Relaxed structures: P21/c Pd7Se2(001) on R-3m Sb(0001)

5 cells of Pd7Se2(001) on 9 of Sb(0001), with [1-10] along [10-10]; the film is strained by +1.6% and −3.7% in the plane and +1.8% along its normal. The learned potential PET-MAD placed the film on the substrate, for up to three pairs of terminations. DFT then relaxed up to 6 Å on each side of the interface, with the rest of the substrate held and the rest of the film rigid, and the same atoms of each slab alone.

The interface (105 Pd, 72 Sb and 30 Se atoms), relaxed in r2SCAN+rVV10:
207
Lattice="0 7.4992 0 -19.4834 -3.7496 0 0 0 43.2" pbc="T T F"
Sb -17.318 0.005 7.598
Sb -12.988 0.005 7.598
Sb -8.659 0.005 7.598
Sb -4.329 0.005 7.598
Sb 0.001 0.005 7.598
Sb -15.153 3.755 7.598
Sb -10.823 3.755 7.598
Sb -6.494 3.755 7.598
Sb -2.164 3.755 7.598
Sb -17.316 -2.495 9.1
Sb -12.986 -2.495 9.1
Sb -19.481 1.255 9.1
Sb -15.151 1.255 9.1
Sb -10.821 1.255 9.1
Sb -6.492 1.255 9.1
Sb -2.162 1.255 9.1
Sb -8.656 5.004 9.1
Sb -4.327 5.004 9.1
Sb -19.479 -1.246 11.419
Sb -15.149 -1.246 11.419
Sb -10.819 -1.246 11.419
Sb -6.49 -1.246 11.419
Sb -17.314 2.503 11.419
Sb -12.984 2.503 11.419
Sb -8.654 2.503 11.419
Sb -4.325 2.503 11.419
Sb -2.16 6.253 11.419
Sb -17.319 0 12.909
Sb -12.989 0 12.909
Sb -8.659 0 12.909
Sb -4.33 0 12.909
Sb 0 0 12.909
Sb -15.154 3.75 12.909
Sb -10.824 3.75 12.909
Sb -6.495 3.75 12.909
Sb -2.165 3.75 12.909
Sb -17.319 -2.5 15.171
Sb -12.989 -2.5 15.171
Sb -15.154 1.25 15.171
Sb -10.824 1.25 15.171
Sb -6.495 1.25 15.171
Sb -2.165 1.25 15.171
Sb -8.659 4.999 15.171
Sb -4.33 5 15.171
Sb 0 4.999 15.171
Sb -15.124 -1.249 16.686
Sb -10.782 -1.25 16.698
Sb -17.327 2.482 16.699
Sb -13.006 2.466 16.715
Sb -8.671 2.478 16.65
Sb -4.316 2.493 16.714
Sb -0.016 2.513 16.694
Sb -6.514 6.243 16.742
Sb -2.186 6.224 16.704
Sb -12.977 -0.081 18.683
Sb -2.285 3.662 18.876
Sb -8.792 0.317 19.02
Sb -17.563 -0.033 19.092
Sb -14.813 3.892 19.188
Sb -7.133 3.964 19.242
Sb -10.094 4.118 19.223
Sb -17.646 -2.931 19.315
Sb -3.938 -0.078 19.301
Sb -15.081 1.126 20.18
Sb -0.638 5.762 20.24
Sb -11.591 1.958 20.297
Sb -6.316 1.093 20.407
Sb -4.212 4.817 20.804
Sb -12.822 -1.955 21.136
Sb -1.52 1.94 21.137
Pd -10.287 -0.09 21.206
Sb -8.028 5.948 21.197
Pd -18.752 -0.029 21.482
Pd -2.581 -0.419 21.596
Pd -13.761 3.028 21.565
Pd -6.236 3.314 21.713
Pd -18.555 -2.798 21.762
Pd -10.383 4.709 21.837
Sb -16.392 -1.278 22.167
Se -17.116 2.55 22.162
Pd -2.057 4.334 22.22
Pd -14.123 0.009 22.467
Pd -6.49 -0.147 22.72
Se -8.768 2.79 22.746
Pd -3.697 2.247 22.841
Pd -19.462 2.332 22.879
Pd -11.411 2.343 22.913
Pd -15.657 4.053 23.355
Se -11.705 -0.111 23.539
Pd -4.868 4.983 23.512
Se -4.138 -0.033 23.641
Pd -7.764 4.915 23.559
Pd -9.078 0.548 23.702
Pd -12.957 4.796 23.7
Pd -16.618 0.817 23.824
Pd -1.144 1.075 23.762
Se -0.261 3.475 23.953
Pd -6.836 2.167 24.246
Pd -17.905 -1.867 24.374
Pd -14.177 2.057 24.385
Pd -10.348 -1.886 24.484
Pd -2.4 5.941 24.457
Pd -9.566 3.121 25.183
Se -4.752 3.092 25.183
Pd -13.456 -0.451 25.305
Se -12.091 2.997 25.297
Pd -2.289 3.273 25.253
Pd -5.801 -0.394 25.43
Pd -17.299 3.145 25.366
Se -0.228 6.672 25.412
Se -15.836 -0.883 25.516
Se -8.164 -0.914 25.453
Pd -3.07 0.65 25.946
Pd -14.71 4.365 25.932
Pd -18.463 0.574 25.994
Pd -10.796 0.605 25.979
Pd -6.826 4.391 26.045
Pd -8.055 1.229 26.612
Pd -0.347 1.287 26.551
Pd -12.013 4.985 26.624
Pd -4.112 5.028 26.581
Pd -15.756 1.237 26.662
Pd -17.106 -2.026 27.247
Pd -13.074 1.8 27.208
Pd -5.317 1.804 27.209
Pd -1.397 5.485 27.22
Pd -9.281 5.454 27.256
Se -12.035 -0.404 27.815
Se -4.242 -0.404 27.815
Se -15.932 3.345 27.815
Se -8.138 3.345 27.815
Se -0.345 3.345 27.815
Pd -14.493 -0.835 28.076
Pd -6.7 -0.835 28.076
Pd -18.39 2.915 28.076
Pd -10.596 2.915 28.076
Pd -2.803 2.915 28.076
Pd -17.555 0.303 28.633
Pd -9.762 0.303 28.633
Pd -1.969 0.303 28.633
Pd -13.659 4.053 28.633
Pd -5.865 4.053 28.633
Pd -18.972 -2.064 29.445
Pd -11.179 -2.064 29.445
Pd -15.076 1.685 29.445
Pd -7.282 1.685 29.445
Pd -3.385 5.435 29.445
Pd -16.295 -2.886 29.984
Pd -12.398 0.864 29.984
Pd -4.605 0.864 29.984
Pd -8.501 4.613 29.984
Pd -0.708 4.613 29.984
Se -15.844 -0.485 30.284
Se -8.05 -0.485 30.284
Se -11.947 3.265 30.284
Se -4.154 3.265 30.284
Se -0.257 7.015 30.284
Pd -13.464 -1.503 30.832
Pd -17.361 2.247 30.832
Pd -9.567 2.247 30.832
Pd -1.774 2.247 30.832
Pd -5.671 5.996 30.832
Pd -18.09 -0.314 31.462
Pd -10.296 -0.314 31.462
Pd -2.503 -0.314 31.462
Pd -14.193 3.435 31.462
Pd -6.4 3.435 31.462
Pd -18.485 -2.993 31.992
Pd -14.588 0.757 31.992
Pd -6.795 0.757 31.992
Pd -10.691 4.507 31.992
Pd -2.898 4.507 31.992
Pd -15.838 -1.793 32.463
Pd -11.942 1.957 32.463
Pd -4.148 1.957 32.463
Pd -8.045 5.707 32.463
Pd -0.252 5.707 32.463
Se -12.321 -0.603 32.918
Se -4.528 -0.603 32.918
Se -16.218 3.147 32.918
Se -8.424 3.147 32.918
Se -0.631 3.147 32.918
Pd -16.841 0.891 33.733
Pd -9.048 0.891 33.733
Pd -1.254 0.891 33.733
Pd -12.944 4.64 33.733
Pd -5.151 4.641 33.733
Pd -18.203 -1.462 34.282
Pd -10.409 -1.462 34.282
Pd -14.306 2.287 34.282
Pd -6.512 2.287 34.282
Pd -2.616 6.037 34.282
Pd -14.271 -0.456 34.469
Pd -6.477 -0.456 34.469
Pd -18.167 3.293 34.469
Pd -10.374 3.293 34.469
Pd -2.581 3.293 34.469
Pd -15.677 -2.853 34.919
Pd -11.78 0.897 34.919
Pd -3.987 0.897 34.919
Pd -7.883 4.646 34.919
Pd -0.09 4.646 34.919
Se -16.375 -0.631 35.658
Se -8.582 -0.631 35.658
Se -12.478 3.119 35.658
Se -4.685 3.119 35.658
Se -0.788 6.869 35.658

The strained slab of P21/c Pd7Se2(001) alone (105 Pd and 30 Se atoms), relaxed in r2SCAN+rVV10:
135
Lattice="0 7.4992 0 -19.4834 -3.7496 0 0 0 26.88" pbc="T T F"
Se -12.248 -0.96 6.641
Se -16.145 2.791 6.64
Se -8.348 2.79 6.64
Se -0.555 2.79 6.64
Se -4.447 6.538 6.642
Pd -17.646 -1.048 6.908
Pd -9.856 -1.047 6.904
Pd -13.754 2.7 6.909
Pd -5.956 2.703 6.903
Pd -2.054 6.455 6.903
Pd -14.439 -0.122 7.6
Pd -6.643 -0.124 7.599
Pd -18.337 3.627 7.6
Pd -10.541 3.625 7.6
Pd -2.749 3.627 7.598
Pd -15.722 -2.786 8.037
Pd -11.826 0.965 8.036
Pd -4.03 0.962 8.039
Pd -7.928 4.713 8.038
Pd -0.133 4.709 8.04
Pd -16.809 1.237 8.358
Pd -9.015 1.238 8.358
Pd -1.222 1.239 8.359
Pd -12.913 4.986 8.358
Pd -5.12 4.988 8.359
Pd -18.198 -1.48 9.418
Pd -10.402 -1.48 9.418
Pd -14.299 2.269 9.42
Pd -6.506 2.272 9.417
Pd -2.612 6.021 9.415
Se -15.832 -0.803 9.584
Se -8.036 -0.801 9.581
Se -11.934 2.947 9.583
Se -4.141 2.948 9.582
Se -0.246 6.696 9.584
Pd -13.302 -0.39 10.124
Pd -5.51 -0.387 10.124
Pd -17.201 3.36 10.124
Pd -9.405 3.361 10.124
Pd -1.615 3.362 10.124
Pd -18.573 0.895 10.667
Pd -10.78 0.897 10.664
Pd -2.986 0.897 10.666
Pd -14.677 4.645 10.665
Pd -6.883 4.649 10.665
Pd -15.857 1.087 11.241
Pd -8.063 1.087 11.24
Pd -0.27 1.088 11.241
Pd -11.96 4.837 11.24
Pd -4.166 4.838 11.24
Pd -17.028 -1.939 11.89
Pd -13.131 1.81 11.892
Pd -5.338 1.811 11.891
Pd -9.235 5.559 11.893
Pd -1.441 5.561 11.889
Se -12.083 -0.417 12.409
Se -4.29 -0.417 12.409
Se -15.98 3.333 12.409
Se -8.187 3.333 12.409
Se -0.393 3.333 12.409
Pd -14.541 -0.847 12.67
Pd -6.748 -0.847 12.67
Pd -18.438 2.902 12.67
Pd -10.645 2.902 12.67
Pd -2.851 2.902 12.67
Pd -17.604 0.291 13.226
Pd -9.81 0.291 13.226
Pd -2.017 0.291 13.226
Pd -13.707 4.041 13.226
Pd -5.914 4.041 13.226
Pd -19.021 -2.077 14.039
Pd -11.227 -2.077 14.039
Pd -15.124 1.673 14.039
Pd -7.331 1.673 14.039
Pd -3.434 5.423 14.039
Pd -16.343 -2.898 14.578
Pd -12.447 0.851 14.578
Pd -4.653 0.851 14.578
Pd -8.55 4.601 14.578
Pd -0.756 4.601 14.578
Se -15.892 -0.497 14.878
Se -8.099 -0.497 14.878
Se -11.995 3.253 14.878
Se -4.202 3.253 14.878
Se -0.305 7.003 14.878
Pd -13.512 -1.515 15.426
Pd -17.409 2.234 15.426
Pd -9.616 2.234 15.426
Pd -1.823 2.234 15.426
Pd -5.719 5.984 15.426
Pd -18.138 -0.326 16.056
Pd -10.345 -0.326 16.056
Pd -2.551 -0.326 16.056
Pd -14.242 3.423 16.056
Pd -6.448 3.423 16.056
Pd -18.533 -3.005 16.586
Pd -14.636 0.745 16.586
Pd -6.843 0.745 16.586
Pd -10.74 4.495 16.586
Pd -2.946 4.495 16.586
Pd -15.887 -1.805 17.057
Pd -11.99 1.945 17.057
Pd -4.197 1.945 17.057
Pd -8.094 5.694 17.057
Pd -0.3 5.694 17.057
Se -12.369 -0.615 17.512
Se -4.576 -0.615 17.512
Se -16.266 3.135 17.512
Se -8.473 3.135 17.512
Se -0.679 3.135 17.512
Pd -16.89 0.879 18.327
Pd -9.096 0.879 18.327
Pd -1.303 0.879 18.327
Pd -12.993 4.628 18.327
Pd -5.199 4.628 18.327
Pd -18.251 -1.474 18.876
Pd -10.457 -1.474 18.876
Pd -14.354 2.275 18.876
Pd -6.561 2.275 18.876
Pd -2.664 6.025 18.876
Pd -14.319 -0.468 19.063
Pd -6.526 -0.468 19.063
Pd -18.216 3.281 19.063
Pd -10.422 3.281 19.063
Pd -2.629 3.281 19.063
Pd -15.725 -2.865 19.513
Pd -11.829 0.885 19.513
Pd -4.035 0.885 19.513
Pd -7.932 4.634 19.513
Pd -0.138 4.634 19.513
Se -16.423 -0.643 20.252
Se -8.63 -0.643 20.252
Se -12.527 3.107 20.252
Se -4.733 3.107 20.252
Se -0.837 6.857 20.252

The interface (105 Pd, 72 Sb and 30 Se atoms), relaxed in r2SCAN+rVV10:
207
Lattice="0 7.4992 0 -19.4834 -3.7496 0 0 0 40.96" pbc="T T F"
Sb -17.318 0.005 6.552
Sb -12.988 0.005 6.552
Sb -8.659 0.005 6.552
Sb -4.329 0.005 6.552
Sb 0.001 0.005 6.552
Sb -15.153 3.755 6.552
Sb -10.823 3.755 6.552
Sb -6.494 3.755 6.552
Sb -2.164 3.755 6.552
Sb -17.316 -2.495 8.054
Sb -12.986 -2.495 8.054
Sb -19.481 1.255 8.054
Sb -15.151 1.255 8.054
Sb -10.821 1.255 8.054
Sb -6.492 1.255 8.054
Sb -2.162 1.255 8.054
Sb -8.656 5.004 8.054
Sb -4.327 5.004 8.054
Sb -19.479 -1.246 10.373
Sb -15.149 -1.246 10.373
Sb -10.819 -1.246 10.373
Sb -6.49 -1.246 10.373
Sb -17.314 2.503 10.373
Sb -12.984 2.503 10.373
Sb -8.654 2.503 10.373
Sb -4.325 2.503 10.373
Sb -2.16 6.253 10.373
Sb -17.319 0 11.863
Sb -12.989 0 11.863
Sb -8.659 0 11.863
Sb -4.33 0 11.863
Sb 0 0 11.863
Sb -15.154 3.75 11.863
Sb -10.824 3.75 11.863
Sb -6.495 3.75 11.863
Sb -2.165 3.75 11.863
Sb -17.319 -2.5 14.125
Sb -12.989 -2.5 14.125
Sb -15.154 1.25 14.125
Sb -10.824 1.25 14.125
Sb -6.495 1.25 14.125
Sb -2.165 1.25 14.125
Sb -8.659 4.999 14.125
Sb -4.33 5 14.125
Sb 0 4.999 14.125
Sb -8.692 2.475 15.647
Sb -0.015 2.474 15.633
Sb -10.821 -1.261 15.664
Sb -15.135 -1.223 15.656
Sb -6.516 -1.24 15.689
Sb -17.347 2.509 15.658
Sb -12.991 2.518 15.657
Sb -4.321 2.515 15.658
Sb -2.164 6.26 15.655
Sb -17.339 -0.053 17.643
Sb -4.22 0.066 17.831
Sb -6.575 3.655 17.843
Sb -15.165 3.781 17.783
Sb -1.999 3.864 17.804
Sb -8.634 -0.088 17.902
Sb -0.091 0.067 17.886
Sb -12.86 0.16 17.884
Sb -10.867 3.731 17.856
Sb -4.375 5.017 19.045
Sb -15.268 1.255 19.082
Sb -17.508 -2.41 19.436
Sb -12.827 -2.274 19.443
Sb -19.272 1.268 19.417
Sb -6.522 1.219 19.474
Sb -10.562 1.359 19.59
Sb -1.678 1.742 19.749
Sb -9.096 5.1 19.715
Pd -3.973 0.721 20.356
Pd -15.152 4.403 20.378
Pd -6.76 4.211 20.463
Pd -11.101 -0.931 20.995
Pd -19.063 -0.887 21.069
Pd -8.376 2.107 21.258
Pd -16.125 1.889 21.491
Se -1.941 5.946 21.451
Se -13.485 2.209 21.627
Pd -4.451 5.567 21.57
Pd -17.673 -3.188 21.998
Pd -1.008 0.625 22.034
Pd -12.672 4.469 21.963
Se -16.43 -0.537 22.116
Se -8.608 -0.275 22.106
Pd -6.126 0.419 22.115
Se -4.966 3.048 22.126
Pd -11.175 1.649 22.234
Pd -19.077 1.673 22.226
Pd -9.87 4.337 22.159
Pd -13.547 -0.121 22.295
Pd -2.013 3.644 22.265
Pd -7.35 5.266 22.903
Pd -15.143 -2.349 23.043
Pd -3.489 1.352 22.997
Pd -10.416 -0.827 23.732
Se -17.132 2.604 23.684
Pd -6.797 2.757 23.707
Pd -18.221 -0.899 23.774
Pd -14.49 2.646 23.802
Se -9.284 2.581 23.779
Pd -2.695 6.376 23.769
Se -5.203 6.271 23.876
Se -1.044 2.201 24.017
Se -12.672 -1.571 24.062
Pd -15.545 0.09 24.425
Pd -11.674 3.536 24.387
Pd -19.431 3.57 24.422
Pd -3.948 3.821 24.387
Pd -7.799 0.112 24.469
Pd -12.792 0.724 24.967
Pd -1.087 4.464 24.959
Pd -16.795 -2.985 25.116
Pd -5.155 0.821 25.101
Pd -9.022 4.575 25.09
Pd -17.886 1.301 25.61
Pd -14.051 -2.575 25.749
Pd -2.378 1.167 25.717
Pd -10.125 1.284 25.664
Pd -6.274 4.987 25.662
Se -16.849 -0.855 26.303
Se -9.057 -0.856 26.339
Se -12.99 2.757 26.323
Se -5.159 2.889 26.331
Se -1.298 6.502 26.314
Pd -19.299 -1.353 26.51
Pd -11.505 -1.353 26.51
Pd -15.402 2.396 26.51
Pd -7.609 2.397 26.51
Pd -3.712 6.146 26.51
Pd -14.568 -0.215 27.066
Pd -6.775 -0.215 27.066
Pd -18.465 3.535 27.066
Pd -10.671 3.535 27.066
Pd -2.878 3.535 27.066
Pd -15.985 -2.583 27.879
Pd -12.088 1.167 27.879
Pd -4.295 1.167 27.879
Pd -8.191 4.917 27.879
Pd -0.398 4.917 27.879
Pd -17.204 0.345 28.418
Pd -9.411 0.345 28.418
Pd -1.617 0.345 28.418
Pd -13.307 4.095 28.418
Pd -5.514 4.095 28.418
Se -12.856 -1.003 28.718
Se -16.753 2.747 28.718
Se -8.959 2.747 28.718
Se -1.166 2.747 28.718
Se -5.063 6.497 28.718
Pd -18.414 -2.074 29.154
Pd -14.518 1.676 29.154
Pd -6.724 1.676 29.154
Pd -10.621 5.426 29.154
Pd -2.828 5.426 29.154
Pd -15.181 -0.907 29.86
Pd -7.387 -0.907 29.86
Pd -19.077 2.843 29.86
Pd -11.284 2.843 29.86
Pd -3.491 2.843 29.86
Pd -19.254 0.215 30.474
Pd -11.46 0.215 30.474
Pd -3.667 0.215 30.474
Pd -15.357 3.965 30.474
Pd -7.564 3.965 30.474
Pd -12.812 -2.208 30.961
Pd -16.708 1.542 30.961
Pd -8.915 1.542 30.961
Pd -1.121 1.542 30.961
Pd -5.018 5.292 30.961
Se -17.137 -0.929 31.433
Se -9.343 -0.929 31.433
Se -13.24 2.82 31.433
Se -5.447 2.82 31.433
Se -1.55 6.57 31.433
Pd -17.822 -3.213 31.715
Pd -13.925 0.537 31.715
Pd -6.132 0.537 31.715
Pd -10.029 4.286 31.715
Pd -2.235 4.286 31.715
Pd -14.949 -1.846 32.734
Pd -18.846 1.904 32.734
Pd -11.052 1.904 32.734
Pd -3.259 1.904 32.734
Pd -7.156 5.654 32.734
Pd -19.132 -0.851 33.073
Pd -11.338 -0.851 33.073
Pd -15.235 2.898 33.073
Pd -7.442 2.898 33.073
Pd -3.545 6.648 33.073
Pd -16.404 0.338 33.45
Pd -8.611 0.338 33.45
Pd -0.817 0.338 33.45
Pd -12.507 4.087 33.45
Pd -4.714 4.087 33.45
Pd -17.278 -2.67 34.203
Pd -13.381 1.08 34.203
Pd -5.588 1.08 34.203
Pd -9.485 4.829 34.203
Pd -1.691 4.829 34.203
Se -13.32 -1.308 34.45
Se -17.217 2.442 34.45
Se -9.423 2.442 34.45
Se -1.63 2.442 34.45
Se -5.527 6.191 34.45

The strained slab of P21/c Pd7Se2(001) alone (105 Pd and 30 Se atoms), relaxed in r2SCAN+rVV10:
135
Lattice="0 7.4992 0 -19.4834 -3.7496 0 0 0 26.88" pbc="T T F"
Se -16.834 -1.587 6.658
Se -9.043 -1.583 6.657
Se -12.941 2.165 6.657
Se -5.146 2.167 6.657
Se -1.249 5.915 6.657
Pd -19.169 -0.841 7.264
Pd -11.377 -0.838 7.265
Pd -15.275 2.911 7.266
Pd -7.481 2.912 7.265
Pd -3.583 6.66 7.264
Pd -16.714 0.467 7.859
Pd -8.922 0.47 7.86
Pd -1.128 0.468 7.861
Pd -12.819 4.219 7.86
Pd -5.025 4.219 7.861
Pd -17.847 -3.254 8.07
Pd -13.951 0.496 8.069
Pd -6.157 0.498 8.069
Pd -10.054 4.247 8.069
Pd -2.261 4.246 8.069
Pd -15.328 -2.062 8.616
Pd -19.224 1.686 8.613
Pd -11.432 1.689 8.614
Pd -3.638 1.688 8.612
Pd -7.535 5.439 8.613
Se -12.932 -1.33 9.303
Se -16.83 2.417 9.303
Se -9.037 2.421 9.302
Se -1.242 2.42 9.302
Se -5.14 6.17 9.302
Pd -18.257 -0.953 9.799
Pd -10.463 -0.952 9.799
Pd -14.36 2.797 9.799
Pd -6.567 2.797 9.799
Pd -2.671 6.546 9.799
Pd -19.465 -3.612 10.347
Pd -15.568 0.14 10.347
Pd -7.774 0.139 10.347
Pd -11.671 3.89 10.347
Pd -3.878 3.887 10.347
Pd -16.721 -3.099 10.857
Pd -12.824 0.651 10.857
Pd -5.03 0.652 10.857
Pd -8.927 4.401 10.857
Pd -1.134 4.401 10.857
Pd -14.034 -2.325 11.314
Pd -17.93 1.423 11.316
Pd -10.136 1.425 11.313
Pd -2.342 1.425 11.313
Pd -6.239 5.175 11.313
Se -16.954 -0.923 12.043
Se -9.161 -0.922 12.043
Se -13.057 2.828 12.043
Se -5.264 2.828 12.044
Se -1.368 6.577 12.044
Pd -19.353 -1.343 12.314
Pd -11.56 -1.343 12.314
Pd -15.457 2.406 12.314
Pd -7.663 2.406 12.314
Pd -3.767 6.156 12.314
Pd -14.622 -0.205 12.871
Pd -6.829 -0.205 12.871
Pd -18.519 3.544 12.871
Pd -10.726 3.544 12.871
Pd -2.932 3.544 12.871
Pd -16.039 -2.573 13.683
Pd -12.143 1.177 13.683
Pd -4.349 1.177 13.683
Pd -8.246 4.927 13.683
Pd -0.453 4.927 13.683
Pd -17.258 0.355 14.222
Pd -9.465 0.355 14.222
Pd -1.672 0.355 14.222
Pd -13.362 4.105 14.222
Pd -5.568 4.105 14.222
Se -12.911 -0.993 14.522
Se -16.807 2.757 14.522
Se -9.014 2.757 14.522
Se -1.22 2.757 14.522
Se -5.117 6.506 14.522
Pd -18.469 -2.064 14.958
Pd -14.572 1.686 14.958
Pd -6.779 1.686 14.958
Pd -10.675 5.435 14.958
Pd -2.882 5.435 14.958
Pd -15.235 -0.897 15.665
Pd -7.442 -0.897 15.665
Pd -19.132 2.853 15.665
Pd -11.338 2.853 15.665
Pd -3.545 2.853 15.665
Pd -19.308 0.225 16.279
Pd -11.515 0.225 16.279
Pd -3.721 0.225 16.279
Pd -15.411 3.975 16.279
Pd -7.618 3.975 16.279
Pd -12.866 -2.198 16.765
Pd -16.763 1.552 16.765
Pd -8.969 1.552 16.765
Pd -1.176 1.552 16.765
Pd -5.072 5.301 16.765
Se -17.191 -0.92 17.237
Se -9.398 -0.92 17.237
Se -13.295 2.83 17.237
Se -5.501 2.83 17.237
Se -1.604 6.58 17.237
Pd -17.877 -3.203 17.519
Pd -13.98 0.547 17.519
Pd -6.186 0.547 17.519
Pd -10.083 4.296 17.519
Pd -2.29 4.296 17.519
Pd -15.003 -1.836 18.538
Pd -18.9 1.914 18.538
Pd -11.107 1.914 18.538
Pd -3.313 1.914 18.538
Pd -7.21 5.663 18.538
Pd -19.186 -0.842 18.878
Pd -11.393 -0.842 18.878
Pd -15.29 2.908 18.878
Pd -7.496 2.908 18.878
Pd -3.6 6.658 18.878
Pd -16.458 0.348 19.255
Pd -8.665 0.348 19.255
Pd -0.872 0.348 19.255
Pd -12.562 4.097 19.255
Pd -4.768 4.097 19.255
Pd -17.332 -2.66 20.007
Pd -13.436 1.09 20.007
Pd -5.642 1.09 20.007
Pd -9.539 4.839 20.007
Pd -1.746 4.839 20.007
Se -13.374 -1.298 20.255
Se -17.271 2.452 20.255
Se -9.478 2.452 20.255
Se -1.684 2.452 20.255
Se -5.581 6.201 20.255
